Relaxed surfaces of SrSn2Sb2 (R-3m)

Miller indices refer to the conventional cell with roughly a = 4.5 Å, c = 28.0 Å. A slab's termination, or an adsorbate's site, needn't be the most stable one. Unless it was free, the lattice is the bulk crystal's, which may come from another functional.

A (0001) slab (4 Sb, 4 Sn and 2 Sr atoms), relaxed in r2SCAN:
10
Lattice="4.5001 0 0 -2.25 3.8972 0 0 0 31.9161" pbc="T T F"
Sn 0 0 7.683
Sb 2.25 1.299 9.16
Sr 0 2.598 11.287
Sb 0 0 13.422
Sn 2.25 1.299 14.873
Sn 0 2.598 17.044
Sb 0 0 18.494
Sr 2.25 1.299 20.629
Sb 0 2.598 22.756
Sn 0 0 24.233

A (0 1 -1 11) slab (12 Sb, 12 Sn and 6 Sr atoms), relaxed in r2SCAN:
30
Lattice="4.5001 0 0 2.25 17.0746 0 0 0 29.2222" pbc="T T F"
Sn 4.5 3.238 7.726
Sb 2.25 5.071 8.226
Sr 4.5 7.131 9.284
Sn 4.5 16.912 9.823
Sb 4.5 1.698 10.353
Sb 2.25 9.425 10.366
Sn 4.5 11.107 11.188
Sr 2.25 3.918 11.317
Sn 2.25 13.704 11.887
Sb 4.5 6.215 12.532
Sb 4.5 15.565 12.474
Sn 2.25 8.081 12.999
Sr 4.5 0.721 13.523
Sn 4.5 10.498 14.131
Sb 2.25 12.358 14.534
Sb 2.25 2.989 14.688
Sn 4.5 4.849 15.091
Sr 4.5 14.626 15.699
Sn 2.25 7.266 16.223
Sb 4.5 9.132 16.69
Sb 2.25 16.856 16.748
Sn 2.25 1.642 17.336
Sr 2.25 11.429 17.905
Sn 4.5 4.24 18.035
Sb 2.25 5.922 18.856
Sb 4.5 13.649 18.869
Sn 2.25 15.51 19.399
Sr 4.5 8.216 19.938
Sb 2.25 10.275 20.996
Sn 4.5 12.109 21.496
